Relaxed structures: Ta3MoZn8

One point defect at a time was put into Ta3MoZn8: Zn vacancy (site 2 of 4); Zn vacancy (site 3 of 4); Zn vacancy (site 4 of 4). The perfect cell has 36 atoms. Its lattice was held, and the atoms relaxed.

Ta3MoZn8 (P3m1), relaxed in r2SCAN:
{"group": "P3m1", "cell": {"a": 4.975, "c": 8.011}, "sites": [["Mo", "1b", "1/3", "2/3", 0.1298], ["Ta", "1a", 0, 0, 0.6304], ["Ta", "1a", 0, 0, 0.9977], ["Ta", "1b", "1/3", "2/3", 0.4893], ["Zn", "1c", "2/3", "1/3", 0.062], ["Zn", "1c", "2/3", "1/3", 0.5621], ["Zn", "3d", 0.0113, 0.5056, 0.8125], ["Zn", "3d", 0.3227, 0.1614, 0.3111]]}

Ta3MoZn8 (P3m1), relaxed in PBEsol:
{"group": "P3m1", "cell": {"a": 4.951, "c": 7.968}, "sites": [["Mo", "1c", "2/3", "1/3", 0.1297], ["Ta", "1a", 0, 0, 0.6301], ["Ta", "1a", 0, 0, 0.9977], ["Ta", "1c", "2/3", "1/3", 0.4896], ["Zn", "1b", "1/3", "2/3", 0.0621], ["Zn", "1b", "1/3", "2/3", 0.5621], ["Zn", "3d", 0.1614, 0.3227, 0.3109], ["Zn", "3d", 0.5057, 0.0114, 0.8127]]}

A neutral Zn vacancy (site 2 of 4) in Ta3MoZn8 (P3m1), 36-atom cell, relaxed in r2SCAN:
{"group": "P31m", "cell": {"a": 8.616, "c": 8.011}, "sites": [["Mo", "3c", 0, 0.6603, 0.8702], ["Ta", "3c", 0, 0.3304, 0.3685], ["Ta", "3c", 0, 0.3368, 0.0024], ["Ta", "3c", 0, 0.6693, 0.5125], ["Zn", "1a", 0, 0, 0.4374], ["Zn", "2b", "1/3", "2/3", 0.438], ["Zn", "2b", "1/3", "2/3", 0.9378], ["Zn", "3c", 0, 0.1662, 0.7074], ["Zn", "3c", 0, 0.8325, 0.1685], ["Zn", "6d", 0.1605, 0.6682, 0.1886], ["Zn", "6d", 0.1612, 0.4919, 0.6878]]}

A neutral Zn vacancy (site 2 of 4) in Ta3MoZn8 (P3m1), 36-atom cell, relaxed in PBEsol:
{"group": "P31m", "cell": {"a": 8.575, "c": 7.968}, "sites": [["Mo", "3c", 0, 0.3397, 0.1298], ["Ta", "3c", 0, 0.3306, 0.4879], ["Ta", "3c", 0, 0.6629, 0.9975], ["Ta", "3c", 0, 0.6697, 0.6313], ["Zn", "1a", 0, 0, 0.5626], ["Zn", "2b", "1/3", "2/3", 0.0622], ["Zn", "2b", "1/3", "2/3", 0.5619], ["Zn", "3c", 0, 0.1672, 0.8334], ["Zn", "3c", 0, 0.8342, 0.2909], ["Zn", "6d", 0.1605, 0.4919, 0.8112], ["Zn", "6d", 0.1612, 0.6696, 0.3122]]}

A neutral Zn vacancy (site 3 of 4) in Ta3MoZn8 (P3m1), 36-atom cell, relaxed in r2SCAN:
35
Lattice="0 0 8.0112 0 8.6164 0 -7.462 -4.3082 0" pbc="T T T"
Ta -4.931 0.044 0.006
Ta -2.499 4.315 0.026
Ta -0.016 8.556 0.006
Zn -3.751 -2.105 1.505
Zn -7.281 -0.195 1.497
Zn -2.478 -0.05 1.502
Zn -0.984 2.095 1.497
Zn -6.17 2.171 1.502
Zn -3.746 2.218 1.501
Zn -5.027 4.301 1.505
Zn -1.306 6.443 1.501
Ta -2.494 4.312 2.941
Ta -4.94 0.035 2.97
Ta -0.013 8.569 2.97
Zn -5.091 -2.805 3.45
Zn -2.458 1.46 3.494
Zn -0.006 5.707 3.494
Ta -2.502 -1.44 4.083
Ta -4.979 2.886 4.083
Ta -0.012 2.879 4.121
Zn -4.972 -1.385 5.525
Zn -6.171 0.711 5.519
Zn -3.765 0.707 5.516
Zn -1.214 0.681 5.519
Zn -2.506 2.931 5.518
Zn -6.261 4.998 5.525
Zn -3.726 5.023 5.526
Zn -1.304 5.013 5.518
Zn -0.008 7.216 5.516
Mo -0.015 2.881 6.937
Mo -2.498 -1.434 6.989
Mo -4.982 2.88 6.989
Zn -2.454 1.462 7.527
Zn -0.006 5.702 7.527
Zn -5.106 -2.797 7.583

A neutral Zn vacancy (site 3 of 4) in Ta3MoZn8 (P3m1), 36-atom cell, relaxed in PBEsol:
35
Lattice="0 0 7.9683 0 8.575 0 -7.4262 -4.2875 0" pbc="T T T"
Ta -4.907 0.045 0.008
Ta -2.485 4.293 0.027
Ta -0.017 8.514 0.008
Zn -3.735 -2.094 1.495
Zn -7.235 -0.202 1.487
Zn -2.466 -0.051 1.493
Zn -0.967 2.079 1.487
Zn -6.139 2.161 1.493
Zn -3.726 2.211 1.491
Zn -5.005 4.282 1.495
Zn -1.303 6.409 1.491
Ta -2.481 4.29 2.927
Ta -4.915 0.037 2.955
Ta -0.014 8.526 2.955
Zn -5.073 -2.788 3.428
Zn -2.445 1.455 3.474
Zn -0.007 5.677 3.474
Ta -2.489 -1.434 4.058
Ta -4.953 2.872 4.058
Ta -0.012 2.865 4.095
Zn -4.947 -1.378 5.496
Zn -6.141 0.707 5.49
Zn -3.746 0.704 5.488
Zn -1.207 0.678 5.49
Zn -2.496 2.918 5.489
Zn -6.231 4.974 5.496
Zn -3.71 5.001 5.501
Zn -1.3 4.99 5.489
Zn -0.007 7.18 5.488
Mo -0.018 2.869 6.899
Mo -2.486 -1.427 6.952
Mo -4.958 2.866 6.952
Zn -5.094 -2.775 7.548
Zn -2.44 1.457 7.487
Zn -0.007 5.672 7.487

A neutral Zn vacancy (site 4 of 4) in Ta3MoZn8 (P3m1), 36-atom cell, relaxed in r2SCAN:
35
Lattice="0 0 8.0112 0 8.6164 0 -7.462 -4.3082 0" pbc="T T T"
Ta -4.969 -0.013 0.004
Ta -7.448 4.31 0.004
Ta -2.479 4.304 0.023
Zn -6.232 -2.146 1.498
Zn -3.684 -2.127 1.492
Zn -7.452 -0.059 1.504
Zn -2.481 -0.04 1.505
Zn -6.18 2.169 1.505
Zn -3.78 2.166 1.502
Zn -1.188 2.175 1.504
Zn -4.975 4.254 1.492
Zn -1.278 6.499 1.502
Ta -2.48 4.304 2.94
Ta -7.45 -4.3 2.97
Ta -4.975 -0.015 2.97
Zn -2.485 1.467 3.525
Zn -0.026 5.726 3.525
Zn -4.87 5.684 3.561
Ta -2.471 -1.394 4.086
Ta -5.003 2.837 4.086
Ta -0.002 2.873 4.12
Zn -4.91 -1.438 5.518
Zn -6.207 0.65 5.522
Zn -3.775 0.7 5.523
Zn -1.179 0.742 5.522
Zn -2.67 3.062 5.524
Zn -6.184 4.971 5.518
Zn -1.5 5.089 5.524
Zn -0.006 7.228 5.523
Mo -7.461 -1.437 6.96
Mo -2.453 -1.376 6.986
Mo -5.009 2.812 6.986
Zn -4.855 5.675 7.441
Zn -2.482 1.47 7.5
Zn -0.026 5.723 7.5

A neutral Zn vacancy (site 4 of 4) in Ta3MoZn8 (P3m1), 36-atom cell, relaxed in PBEsol:
35
Lattice="0 0 7.9683 0 8.575 0 -7.4262 -4.2875 0" pbc="T T T"
Ta -4.945 -0.013 0.005
Ta -7.412 4.29 0.005
Ta -2.464 4.281 0.027
Zn -6.2 -2.137 1.485
Zn -3.666 -2.116 1.483
Zn -7.414 -0.06 1.495
Zn -2.469 -0.039 1.496
Zn -6.151 2.158 1.496
Zn -3.762 2.155 1.493
Zn -1.179 2.163 1.495
Zn -4.951 4.233 1.483
Zn -1.272 6.468 1.493
Ta -2.468 4.283 2.926
Ta -7.414 -4.279 2.956
Ta -4.952 -0.015 2.956
Zn -2.472 1.463 3.508
Zn -4.842 5.654 3.545
Zn -0.028 5.697 3.508
Ta -2.46 -1.386 4.061
Ta -4.98 2.824 4.061
Ta -0.003 2.86 4.096
Zn -4.884 -1.433 5.49
Zn -6.179 0.643 5.494
Zn -3.758 0.696 5.494
Zn -1.171 0.743 5.494
Zn -2.669 3.055 5.497
Zn -6.151 4.946 5.49
Zn -1.505 5.072 5.497
Zn -0.006 7.194 5.494
Mo -2.441 -1.368 6.948
Mo -4.987 2.798 6.948
Mo 0 2.858 6.925
Zn -4.818 5.64 7.394
Zn -2.469 1.465 7.458
Zn -0.028 5.693 7.458
